Relaxed surfaces of TlAt4CsRb2 (Pmm2)

Miller indices refer to the conventional cell with roughly a = 4.9 Å, b = 5.7 Å, c = 13.9 Å. A slab's termination, or an adsorbate's site, needn't be the most stable one. Unless it was free, the lattice is the bulk crystal's, which may come from another functional.

A (110) slab (12 At, 3 Cs, 6 Rb and 3 Tl atoms), relaxed in r2SCAN+rVV10 with the first 8 atoms held:
24
Lattice="7.5377 0 0 0 13.7439 0 0 0 25.559" pbc="T T F"
Rb 6.929 8.284 11.862
At 3.16 8.468 11.862
At 6.929 12.005 11.862
Rb 3.16 12.147 11.862
Cs 5.47 1.499 13.697
At 1.701 1.851 13.697
At 5.47 5.242 13.697
Tl 1.701 5.343 13.697
At 5.863 8.139 8.194
At 2.107 11.82 8.16
Rb 2.118 8.135 8.285
Rb 5.839 11.829 8.277
Cs 1.016 1.431 9.836
At 4.781 1.704 9.815
At 0.946 5.149 10.227
Tl 4.863 5.187 10.272
Rb 3.76 8.358 15.524
At 7.519 8.531 15.604
At 3.768 12.052 15.588
Rb 0.003 12.198 15.567
Tl 6.673 5.268 16.965
At 2.571 5.262 17.185
At 6.604 1.782 17.422
Cs 2.834 1.539 17.573

A (111) slab (12 At, 3 Cs, 6 Rb and 3 Tl atoms), relaxed in r2SCAN+rVV10 with the first 8 atoms held:
24
Lattice="7.5377 0 0 2.9183 14.2258 0 0 0 24.4889" pbc="T T F"
Rb 6.929 6.582 11.737
At 3.16 6.759 11.784
Cs 8.388 13.779 11.76
At 4.619 14.119 11.85
At 5.47 3.169 12.726
At 6.929 10.177 12.697
Rb 3.16 10.314 12.734
Tl 1.701 3.267 12.752
Cs 0.663 0.512 8.033
At 4.437 0.809 8.22
At 6.007 7.599 8.206
Rb 2.253 7.485 8.263
At 2.481 11.112 9.09
Rb 6.252 11.167 9.164
At 1.018 4.027 9.29
Tl 4.59 4.053 9.485
Rb 3.819 5.713 15.308
At 7.58 5.835 15.369
Cs 5.335 12.844 15.464
At 9.118 13.113 15.517
Tl 6.571 2.363 15.921
At 2.491 2.301 16.081
Rb 7.88 9.369 16.236
At 4.067 9.252 16.289
